Relaxed structures from a DFT study of the reaction O-H* + In(NMe2)3 → O-In(NMe2)2* + HNMe2 (first ligand exchange) on hydroxylated rutile SnO2(110), with 4.7 terminal OH and 4.7 bridging OH per nm²

They can include metastable forms and reference structures, such as a clean host or a free molecule. Learned potentials proposed many of the starting structures, and made any amorphous part.

A slab (C4H35InN2O108Sn48), relaxed in r2SCAN+rVV10 with the first 90 atoms held:
198
Lattice="11.7086 0 0 4.0184 10.9974 0 0 0 32.5" pbc="T T F"
H 0.828 0.143 6.004
H 3.453 1.976 6.006
H 6.062 3.806 6
H 8.692 5.643 6.003
H 11.317 7.475 6.007
H 13.927 9.304 6.001
O 2.922 1.295 6.444
O 5.537 3.125 6.444
O 8.164 4.962 6.444
O 10.786 6.794 6.445
O 13.402 8.622 6.445
O 4.319 10.459 6.444
H 6.565 1.755 6.693
H 9.187 3.588 6.692
H 11.807 5.422 6.694
H 2.718 7.256 6.695
H 5.341 9.089 6.694
H 7.963 10.921 6.693
O 7.095 1.01 7.107
O 9.716 2.843 7.107
O 12.337 4.676 7.109
O 3.249 6.51 7.108
O 5.871 8.343 7.108
O 8.492 10.176 7.108
O 9.669 0.12 8.24
O 12.29 1.953 8.241
O 3.202 3.786 8.242
O 5.824 5.619 8.24
O 8.445 7.452 8.241
O 11.066 9.284 8.242
Sn 2.659 1.777 8.392
Sn 5.279 3.61 8.392
Sn 7.901 5.443 8.391
Sn 10.522 7.275 8.392
Sn 13.143 9.109 8.392
Sn 4.056 10.942 8.392
Sn 8.5 1.793 8.464
Sn 11.122 3.626 8.466
Sn 2.034 5.459 8.466
Sn 4.655 7.292 8.465
Sn 7.277 9.125 8.466
Sn 9.898 10.958 8.466
O 4.719 1.633 8.638
O 7.339 3.466 8.635
O 9.961 5.299 8.638
O 12.582 7.132 8.639
O 3.494 8.965 8.635
O 6.116 10.798 8.637
O 7.262 0.776 9.745
O 9.883 2.609 9.745
O 12.504 4.442 9.746
O 3.417 6.274 9.745
O 6.038 8.107 9.745
O 8.659 9.94 9.746
O 11.658 0.071 10.449
O 2.571 1.904 10.45
O 5.192 3.738 10.449
O 7.813 5.571 10.449
O 10.434 7.403 10.45
O 13.055 9.236 10.45
Sn 1.314 0.911 11.747
O 5.114 1.058 11.712
Sn 3.936 2.744 11.747
O 7.735 2.891 11.712
Sn 6.556 4.577 11.747
O 10.356 4.724 11.713
Sn 9.178 6.41 11.747
O 12.977 6.557 11.713
Sn 11.799 8.243 11.747
O 3.89 8.39 11.713
Sn 14.42 10.076 11.748
O 6.511 10.223 11.714
Sn 7.173 0.905 11.802
Sn 9.794 2.737 11.802
Sn 12.415 4.57 11.802
Sn 3.328 6.403 11.802
Sn 5.949 8.236 11.802
Sn 8.57 10.069 11.803
O 9.226 0.759 11.857
O 11.847 2.592 11.857
O 2.76 4.425 11.858
O 5.381 6.258 11.858
O 8.002 8.091 11.858
O 10.623 9.924 11.857
O 2.657 1.782 13.054
O 5.278 3.615 13.054
O 7.899 5.448 13.054
O 10.52 7.281 13.055
O 13.141 9.114 13.055
O 4.054 10.947 13.054
O 7.128 0.977 13.849
O 9.739 2.806 13.849
O 12.368 4.644 13.845
O 3.288 6.462 13.848
O 5.907 8.289 13.847
O 8.529 10.128 13.844
O 9.634 0.165 15.047
O 12.266 1.998 15.043
Sn 5.852 0.013 15.138
Sn 11.696 0.015 15.098
Sn 2.606 1.843 15.105
Sn 5.226 3.675 15.102
Sn 11.089 3.675 15.148
O 3.175 3.824 15.061
Sn 7.852 5.512 15.095
O 5.795 5.656 15.07
Sn 10.48 7.35 15.098
O 8.423 7.496 15.06
Sn 7.241 9.173 15.146
Sn 13.103 9.184 15.116
O 11.048 9.332 15.062
O 4.665 1.69 15.185
Sn 8.461 1.842 15.17
O 7.284 3.527 15.182
O 9.912 5.365 15.187
Sn 13.713 5.512 15.154
O 12.538 7.2 15.187
Sn 4.622 7.342 15.159
O 3.446 9.023 15.167
O 6.071 10.855 15.168
O 9.829 2.688 16.448
O 12.451 4.525 16.443
O 8.602 10.044 16.439
O 7.165 0.87 16.475
O 3.362 6.362 16.458
O 5.973 8.209 16.458
O 11.636 0.105 17.124
O 7.773 5.615 17.141
O 2.536 1.917 17.166
O 5.143 3.74 17.165
O 10.417 7.477 17.151
O 13.061 9.306 17.185
O 7.685 2.953 18.258
O 10.31 4.78 18.267
O 12.938 6.612 18.282
Sn 6.522 4.614 18.414
Sn 9.166 6.437 18.404
Sn 11.8 8.293 18.434
O 3.871 8.439 18.355
O 6.507 10.273 18.387
Sn 1.25 0.944 18.464
Sn 7.127 0.978 18.549
O 5.036 1.063 18.501
Sn 3.871 2.774 18.455
Sn 9.751 2.794 18.505
Sn 12.372 4.638 18.498
Sn 3.289 6.469 18.521
O 8.004 8.092 18.536
Sn 5.909 8.298 18.522
Sn 8.555 10.069 18.472
Sn 14.44 10.15 18.507
O 9.176 0.8 18.637
O 11.814 2.661 18.613
O 2.738 4.469 18.641
O 5.36 6.276 18.631
O 10.613 9.959 18.677
O 2.62 1.825 19.803
O 5.305 3.584 19.8
O 7.931 5.411 19.781
O 10.556 7.241 19.782
O 13.178 9.062 19.826
O 4.052 10.994 19.755
H 5.886 2.868 20.196
H 8.462 4.667 20.188
H 11.082 6.502 20.199
H 13.704 8.316 20.231
O 7.004 1.575 20.491
O 9.49 3.256 20.466
O 12.101 5.073 20.469
O 3.008 6.861 20.49
O 6.008 8.465 20.536
O 8.269 10 20.571
H 7.644 9.242 20.684
H 8.856 2.614 20.828
H 11.48 4.429 20.839
H 2.41 6.19 20.852
H 5.584 7.691 20.926
H 6.384 1.119 21.087
H 4.84 10.754 21.257
In 3.302 0.693 21.376
H 12.219 2.022 21.637
N 1.294 0.126 22.115
H 4.376 3.459 22.209
C 0.536 1.341 22.488
N 4.827 1.425 22.534
H 11.217 1.076 22.747
H 5.837 9.228 22.844
C 4.804 2.811 22.975
H 5.831 3.157 23.157
C 5.299 10.111 23.183
H 9.381 10.505 23.219
H 1.009 1.83 23.341
H 4.271 9.828 23.422
C 5.357 0.544 23.564
H 6.395 0.822 23.792
H 4.241 2.955 23.911
H 5.773 10.513 24.08
H 4.795 0.594 24.511

A slab (C4H35InN2O108Sn48), relaxed in r2SCAN+rVV10 with the first 90 atoms held:
198
Lattice="11.7086 0 0 4.0184 10.9974 0 0 0 32.5" pbc="T T F"
H 0.828 0.143 6.004
H 3.453 1.976 6.006
H 6.062 3.806 6
H 8.692 5.643 6.003
H 11.317 7.475 6.007
H 13.927 9.304 6.001
O 2.922 1.295 6.444
O 5.537 3.125 6.444
O 8.164 4.962 6.444
O 10.786 6.794 6.445
O 13.402 8.622 6.445
O 4.319 10.459 6.444
H 6.565 1.755 6.693
H 9.187 3.588 6.692
H 11.807 5.422 6.694
H 2.718 7.256 6.695
H 5.341 9.089 6.694
H 7.963 10.921 6.693
O 7.095 1.01 7.107
O 9.716 2.843 7.107
O 12.337 4.676 7.109
O 3.249 6.51 7.108
O 5.871 8.343 7.108
O 8.492 10.176 7.108
O 9.669 0.12 8.24
O 12.29 1.953 8.241
O 3.202 3.786 8.242
O 5.824 5.619 8.24
O 8.445 7.452 8.241
O 11.066 9.284 8.242
Sn 2.659 1.777 8.392
Sn 5.279 3.61 8.392
Sn 7.901 5.443 8.391
Sn 10.522 7.275 8.392
Sn 13.143 9.109 8.392
Sn 4.056 10.942 8.392
Sn 8.5 1.793 8.464
Sn 11.122 3.626 8.466
Sn 2.034 5.459 8.466
Sn 4.655 7.292 8.465
Sn 7.277 9.125 8.466
Sn 9.898 10.958 8.466
O 4.719 1.633 8.638
O 7.339 3.466 8.635
O 9.961 5.299 8.638
O 12.582 7.132 8.639
O 3.494 8.965 8.635
O 6.116 10.798 8.637
O 7.262 0.776 9.745
O 9.883 2.609 9.745
O 12.504 4.442 9.746
O 3.417 6.274 9.745
O 6.038 8.107 9.745
O 8.659 9.94 9.746
O 11.658 0.071 10.449
O 2.571 1.904 10.45
O 5.192 3.738 10.449
O 7.813 5.571 10.449
O 10.434 7.403 10.45
O 13.055 9.236 10.45
Sn 1.314 0.911 11.747
O 5.114 1.058 11.712
Sn 3.936 2.744 11.747
O 7.735 2.891 11.712
Sn 6.556 4.577 11.747
O 10.356 4.724 11.713
Sn 9.178 6.41 11.747
O 12.977 6.557 11.713
Sn 11.799 8.243 11.747
O 3.89 8.39 11.713
Sn 14.42 10.076 11.748
O 6.511 10.223 11.714
Sn 7.173 0.905 11.802
Sn 9.794 2.737 11.802
Sn 12.415 4.57 11.802
Sn 3.328 6.403 11.802
Sn 5.949 8.236 11.802
Sn 8.57 10.069 11.803
O 9.226 0.759 11.857
O 11.847 2.592 11.857
O 2.76 4.425 11.858
O 5.381 6.258 11.858
O 8.002 8.091 11.858
O 10.623 9.924 11.857
O 2.657 1.782 13.054
O 5.278 3.615 13.054
O 7.899 5.448 13.054
O 10.52 7.281 13.055
O 13.141 9.114 13.055
O 4.054 10.947 13.054
O 7.128 0.96 13.848
O 9.742 2.81 13.845
O 12.363 4.644 13.848
O 3.277 6.473 13.845
O 5.91 8.295 13.845
O 8.537 10.127 13.851
O 12.261 1.999 15.035
O 3.174 3.834 15.042
Sn 11.706 0.021 15.104
O 9.65 0.164 15.064
Sn 2.61 1.847 15.1
Sn 8.464 1.843 15.148
Sn 5.223 3.676 15.113
Sn 7.848 5.511 15.098
O 5.791 5.659 15.064
Sn 4.622 7.344 15.138
Sn 10.475 7.345 15.098
O 8.42 7.492 15.059
Sn 7.251 9.177 15.147
Sn 13.1 9.184 15.098
O 11.042 9.326 15.072
Sn 5.842 0.009 15.171
O 4.67 1.692 15.166
O 7.282 3.528 15.19
Sn 11.089 3.676 15.155
O 9.907 5.36 15.186
Sn 13.709 5.51 15.154
O 12.535 7.198 15.185
O 3.451 9.031 15.182
O 6.069 10.852 15.165
O 7.203 0.863 16.45
O 9.821 2.691 16.445
O 5.978 8.201 16.443
O 12.447 4.535 16.455
O 3.357 6.382 16.45
O 8.574 10.031 16.478
O 2.536 1.93 17.126
O 11.676 0.124 17.162
O 5.118 3.759 17.178
O 7.758 5.621 17.153
O 10.405 7.447 17.153
O 13.064 9.279 17.157
O 5.066 1.093 18.313
O 7.687 2.94 18.28
O 10.306 4.784 18.285
O 12.937 6.625 18.313
Sn 6.512 4.59 18.421
Sn 9.151 6.437 18.421
Sn 11.782 8.292 18.417
O 3.888 8.459 18.368
Sn 14.418 10.151 18.426
Sn 1.306 0.987 18.492
Sn 7.124 0.963 18.507
Sn 3.858 2.751 18.5
Sn 9.746 2.801 18.503
Sn 12.376 4.634 18.518
Sn 3.285 6.474 18.5
Sn 5.94 8.257 18.48
O 6.459 10.23 18.493
O 9.192 0.797 18.625
O 11.797 2.654 18.625
O 2.738 4.494 18.647
O 5.36 6.273 18.632
O 7.99 8.098 18.629
O 10.633 9.949 18.592
Sn 8.53 10.135 18.557
O 2.633 1.797 19.76
O 5.316 3.572 19.818
O 7.919 5.398 19.789
O 10.544 7.261 19.797
O 13.19 9.084 19.797
O 15.717 10.991 19.793
H 5.843 2.827 20.221
H 8.444 4.658 20.204
H 11.074 6.517 20.207
H 13.707 8.337 20.201
O 6.88 1.391 20.474
O 9.492 3.242 20.472
O 12.089 5.097 20.477
O 3.104 6.922 20.488
O 5.73 8.292 20.588
O 8.584 10.271 20.566
H 6.276 0.72 20.832
H 5.151 7.531 20.784
H 8.913 2.575 20.869
H 11.487 4.442 20.859
H 2.575 6.236 20.919
H 8.911 9.423 20.89
H 2.703 0.781 21.296
In 4.723 9.957 21.421
H 0.754 2.021 21.669
N 2.135 0.49 22.11
C 1.339 1.67 22.518
H 13.672 10.673 22.523
H 13.34 8.937 22.587
H 2 2.478 22.842
H 7.609 10.172 22.848
N 3.633 9.516 23.097
C 13.907 9.752 23.063
C 2.993 0.01 23.205
H 3.47 7.38 23.223
H 0.676 1.388 23.338
H 3.663 0.806 23.541
C 3.935 8.242 23.728
H 5.014 8.068 23.762
H 6.384 10.694 24.041
H 13.528 9.857 24.089
H 3.57 8.249 24.765

A slab (C4H35InN2O108Sn48), relaxed in r2SCAN+rVV10 with the first 90 atoms held:
198
Lattice="11.7086 0 0 4.0184 10.9974 0 0 0 32.5" pbc="T T F"
H 0.828 0.143 6.004
H 3.453 1.976 6.006
H 6.062 3.806 6
H 8.692 5.643 6.003
H 11.317 7.475 6.007
H 13.927 9.304 6.001
O 2.922 1.295 6.444
O 5.537 3.125 6.444
O 8.164 4.962 6.444
O 10.786 6.794 6.445
O 13.402 8.622 6.445
O 4.319 10.459 6.444
H 6.565 1.755 6.693
H 9.187 3.588 6.692
H 11.807 5.422 6.694
H 2.718 7.256 6.695
H 5.341 9.089 6.694
H 7.963 10.921 6.693
O 7.095 1.01 7.107
O 9.716 2.843 7.107
O 12.337 4.676 7.109
O 3.249 6.51 7.108
O 5.871 8.343 7.108
O 8.492 10.176 7.108
O 9.669 0.12 8.24
O 12.29 1.953 8.241
O 3.202 3.786 8.242
O 5.824 5.619 8.24
O 8.445 7.452 8.241
O 11.066 9.284 8.242
Sn 2.659 1.777 8.392
Sn 5.279 3.61 8.392
Sn 7.901 5.443 8.391
Sn 10.522 7.275 8.392
Sn 13.143 9.109 8.392
Sn 4.056 10.942 8.392
Sn 8.5 1.793 8.464
Sn 11.122 3.626 8.466
Sn 2.034 5.459 8.466
Sn 4.655 7.292 8.465
Sn 7.277 9.125 8.466
Sn 9.898 10.958 8.466
O 4.719 1.633 8.638
O 7.339 3.466 8.635
O 9.961 5.299 8.638
O 12.582 7.132 8.639
O 3.494 8.965 8.635
O 6.116 10.798 8.637
O 7.262 0.776 9.745
O 9.883 2.609 9.745
O 12.504 4.442 9.746
O 3.417 6.274 9.745
O 6.038 8.107 9.745
O 8.659 9.94 9.746
O 11.658 0.071 10.449
O 2.571 1.904 10.45
O 5.192 3.738 10.449
O 7.813 5.571 10.449
O 10.434 7.403 10.45
O 13.055 9.236 10.45
Sn 1.314 0.911 11.747
O 5.114 1.058 11.712
Sn 3.936 2.744 11.747
O 7.735 2.891 11.712
Sn 6.556 4.577 11.747
O 10.356 4.724 11.713
Sn 9.178 6.41 11.747
O 12.977 6.557 11.713
Sn 11.799 8.243 11.747
O 3.89 8.39 11.713
Sn 14.42 10.076 11.748
O 6.511 10.223 11.714
Sn 7.173 0.905 11.802
Sn 9.794 2.737 11.802
Sn 12.415 4.57 11.802
Sn 3.328 6.403 11.802
Sn 5.949 8.236 11.802
Sn 8.57 10.069 11.803
O 9.226 0.759 11.857
O 11.847 2.592 11.857
O 2.76 4.425 11.858
O 5.381 6.258 11.858
O 8.002 8.091 11.858
O 10.623 9.924 11.857
O 2.657 1.782 13.054
O 5.278 3.615 13.054
O 7.899 5.448 13.054
O 10.52 7.281 13.055
O 13.141 9.114 13.055
O 4.054 10.947 13.054
O 7.111 0.98 13.849
O 9.737 2.821 13.846
O 12.357 4.651 13.846
O 3.285 6.46 13.844
O 5.911 8.295 13.846
O 8.536 10.128 13.853
O 9.64 0.168 15.026
O 12.26 2.004 15.024
Sn 11.697 0.019 15.104
Sn 2.595 1.845 15.119
Sn 8.466 1.844 15.147
Sn 5.221 3.675 15.091
O 3.165 3.823 15.057
Sn 7.852 5.513 15.093
Sn 13.705 5.512 15.146
O 5.798 5.659 15.061
Sn 4.624 7.343 15.144
Sn 10.479 7.357 15.089
O 8.421 7.491 15.061
Sn 7.247 9.178 15.149
Sn 13.105 9.192 15.115
O 11.049 9.336 15.062
Sn 5.841 0.012 15.172
O 4.654 1.69 15.191
O 7.284 3.533 15.198
Sn 11.087 3.678 15.155
O 9.91 5.37 15.2
O 12.536 7.204 15.193
O 3.45 9.022 15.167
O 6.071 10.856 15.172
O 7.208 0.868 16.449
O 3.359 6.358 16.441
O 5.991 8.186 16.448
O 9.824 2.693 16.451
O 12.447 4.532 16.451
O 8.599 9.998 16.474
O 11.626 0.131 17.124
O 5.116 3.784 17.138
O 10.409 7.498 17.142
O 2.475 1.931 17.192
O 7.772 5.638 17.166
O 13.07 9.323 17.181
O 5.056 1.12 18.219
O 7.684 2.984 18.278
O 10.295 4.796 18.268
O 12.94 6.625 18.286
O 3.86 8.436 18.329
Sn 3.875 2.766 18.426
Sn 6.499 4.607 18.388
Sn 9.176 6.473 18.381
Sn 11.8 8.318 18.425
O 6.473 10.245 18.375
Sn 1.229 0.923 18.535
Sn 7.109 0.989 18.504
Sn 9.75 2.808 18.509
Sn 12.366 4.648 18.506
Sn 3.283 6.462 18.488
Sn 5.886 8.308 18.49
Sn 8.533 10.14 18.543
Sn 14.433 10.174 18.514
O 5.362 6.266 18.58
O 10.618 9.967 18.624
O 9.158 0.836 18.662
O 11.809 2.677 18.674
O 2.731 4.462 18.662
O 7.97 8.096 18.747
O 2.705 1.741 19.829
O 5.305 3.577 19.772
O 10.564 7.234 19.77
O 13.158 9.084 19.821
O 4.026 10.974 19.773
O 7.945 5.472 19.87
H 5.838 2.813 20.17
H 8.493 4.655 20.222
H 11.106 6.477 20.163
H 13.686 8.362 20.246
H 3.223 1.013 20.267
O 6.774 1.456 20.447
O 9.401 3.4 20.449
O 12.095 5.15 20.459
O 3.118 6.93 20.462
O 8.438 10.65 20.473
O 5.721 8.125 20.563
H 4.816 7.777 20.723
H 6.126 0.804 20.776
H 8.887 2.721 20.909
H 11.573 4.462 20.895
H 2.66 6.23 20.945
H 8.388 9.832 21.066
In 7.204 6.936 21.522
H 10.282 7.81 22.042
H 4.57 4.679 22.08
H 6.865 3.521 22.176
N 8.325 8.567 22.194
H 6.505 9.489 22.746
N 6.408 5.53 22.783
H 4.456 6.309 22.776
C 9.649 8.323 22.762
C 7.118 4.275 22.938
H 8.201 4.431 22.906
C 4.971 5.349 22.856
H 10.123 9.285 22.996
C 7.484 9.265 23.178
H 7.956 10.221 23.437
H 9.618 7.74 23.695
H 4.71 4.916 23.833
H 6.879 3.834 23.915
H 7.345 8.7 24.111

A slab (C4H35InN2O108Sn48), relaxed in r2SCAN+rVV10 with the first 90 atoms held:
198
Lattice="11.7086 0 0 4.0184 10.9974 0 0 0 32.5" pbc="T T F"
H 0.828 0.143 6.003
H 3.453 1.976 6.006
H 6.062 3.806 6
H 8.692 5.643 6.003
H 11.317 7.475 6.007
H 13.927 9.304 6.001
O 2.922 1.295 6.444
O 5.537 3.125 6.444
O 8.164 4.962 6.444
O 10.786 6.794 6.445
O 13.402 8.622 6.445
O 4.319 10.459 6.444
H 6.565 1.755 6.693
H 9.187 3.588 6.692
H 11.807 5.422 6.694
H 2.718 7.256 6.695
H 5.341 9.089 6.694
H 7.963 10.921 6.693
O 7.095 1.01 7.107
O 9.716 2.843 7.107
O 12.337 4.676 7.109
O 3.249 6.51 7.108
O 5.871 8.343 7.108
O 8.492 10.176 7.108
O 9.669 0.12 8.24
O 12.29 1.953 8.241
O 3.202 3.786 8.242
O 5.824 5.618 8.24
O 8.445 7.452 8.241
O 11.066 9.284 8.242
Sn 2.659 1.777 8.392
Sn 5.279 3.61 8.392
Sn 7.901 5.443 8.391
Sn 10.522 7.275 8.392
Sn 13.143 9.109 8.392
Sn 4.056 10.942 8.392
Sn 8.5 1.793 8.464
Sn 11.122 3.626 8.466
Sn 2.034 5.459 8.466
Sn 4.655 7.292 8.465
Sn 7.277 9.125 8.466
Sn 9.898 10.958 8.466
O 4.719 1.633 8.638
O 7.339 3.466 8.635
O 9.961 5.299 8.638
O 12.582 7.132 8.638
O 3.494 8.965 8.635
O 6.116 10.798 8.637
O 7.262 0.776 9.745
O 9.883 2.609 9.745
O 12.504 4.442 9.746
O 3.417 6.274 9.746
O 6.038 8.107 9.745
O 8.659 9.94 9.746
O 11.658 0.071 10.449
O 5.192 3.738 10.449
O 7.813 5.57 10.449
O 2.571 1.904 10.45
O 10.434 7.403 10.45
O 13.056 9.236 10.45
Sn 1.314 0.911 11.747
O 5.114 1.058 11.712
Sn 3.936 2.744 11.747
O 7.735 2.891 11.712
Sn 6.556 4.577 11.747
O 10.356 4.724 11.713
Sn 9.178 6.41 11.747
O 12.977 6.557 11.713
Sn 11.799 8.243 11.747
O 3.89 8.39 11.713
Sn 14.42 10.076 11.748
O 6.511 10.223 11.714
Sn 7.173 0.904 11.802
Sn 9.794 2.737 11.802
Sn 12.415 4.57 11.802
Sn 3.328 6.403 11.802
Sn 5.949 8.236 11.802
Sn 8.57 10.069 11.802
O 9.226 0.759 11.857
O 11.847 2.592 11.857
O 2.76 4.425 11.858
O 5.381 6.258 11.858
O 8.002 8.091 11.858
O 10.623 9.924 11.857
O 2.657 1.782 13.054
O 5.278 3.615 13.054
O 7.899 5.448 13.054
O 10.52 7.28 13.054
O 13.141 9.114 13.054
O 4.054 10.947 13.054
O 7.128 0.977 13.849
O 9.739 2.806 13.848
O 12.367 4.644 13.844
O 3.287 6.463 13.848
O 5.907 8.29 13.847
O 8.529 10.128 13.844
O 9.634 0.165 15.046
O 12.266 1.999 15.041
Sn 5.851 0.014 15.137
Sn 11.696 0.016 15.098
Sn 2.606 1.844 15.104
Sn 5.226 3.676 15.102
Sn 11.089 3.676 15.147
O 3.174 3.825 15.059
Sn 7.852 5.513 15.094
O 5.795 5.657 15.069
Sn 10.48 7.35 15.097
O 8.422 7.496 15.06
Sn 7.241 9.173 15.146
Sn 13.103 9.185 15.116
O 11.048 9.332 15.061
O 4.665 1.691 15.185
Sn 8.461 1.843 15.17
O 7.284 3.527 15.182
O 9.912 5.365 15.187
Sn 13.713 5.512 15.153
O 12.538 7.2 15.187
Sn 4.622 7.343 15.158
O 3.445 9.023 15.166
O 6.071 10.856 15.167
O 9.829 2.688 16.447
O 12.451 4.526 16.442
O 8.603 10.045 16.439
O 7.165 0.87 16.474
O 3.361 6.363 16.458
O 5.971 8.21 16.458
O 11.636 0.107 17.123
O 7.772 5.615 17.141
O 2.537 1.919 17.165
O 5.142 3.74 17.165
O 10.417 7.479 17.15
O 13.06 9.307 17.185
O 7.685 2.955 18.254
O 10.31 4.782 18.266
O 12.936 6.613 18.28
Sn 6.521 4.615 18.414
Sn 9.165 6.439 18.402
Sn 11.8 8.295 18.434
O 3.871 8.44 18.356
O 6.505 10.274 18.386
Sn 1.25 0.946 18.463
Sn 7.127 0.979 18.547
O 5.036 1.063 18.503
Sn 3.871 2.775 18.457
Sn 9.75 2.796 18.503
Sn 12.371 4.64 18.497
Sn 3.288 6.471 18.521
O 8.002 8.092 18.531
Sn 5.908 8.3 18.521
Sn 8.555 10.069 18.471
Sn 14.439 10.151 18.507
O 9.176 0.802 18.635
O 11.813 2.662 18.614
O 2.736 4.47 18.643
O 5.359 6.277 18.634
O 10.613 9.961 18.681
O 2.621 1.824 19.803
O 5.306 3.586 19.801
O 7.93 5.413 19.781
O 10.553 7.245 19.783
O 13.178 9.064 19.826
O 4.052 10.996 19.754
H 5.89 2.87 20.194
H 8.462 4.669 20.187
H 11.081 6.504 20.198
H 13.705 8.317 20.23
O 7.008 1.579 20.488
O 9.489 3.26 20.464
O 12.097 5.076 20.467
O 3 6.863 20.488
O 6.01 8.466 20.535
O 8.264 9.991 20.566
H 7.635 9.236 20.678
H 8.856 2.618 20.827
H 11.471 4.434 20.835
H 2.395 6.196 20.844
H 5.608 7.681 20.927
H 6.381 1.128 21.082
H 4.83 10.789 21.249
In 3.306 0.687 21.372
H 12.261 2.069 21.624
N 1.29 0.156 22.108
H 4.42 3.422 22.26
C 0.553 1.385 22.472
N 4.862 1.379 22.514
H 11.225 1.141 22.717
H 5.789 9.249 22.843
C 4.858 2.749 22.999
H 9.448 10.437 23.101
H 5.891 3.083 23.171
C 5.27 10.145 23.179
H 1.024 1.863 23.334
H 4.235 9.887 23.416
C 5.42 0.459 23.493
H 6.461 0.738 23.709
H 4.314 2.87 23.95
H 5.75 10.539 24.077
H 4.881 0.464 24.454
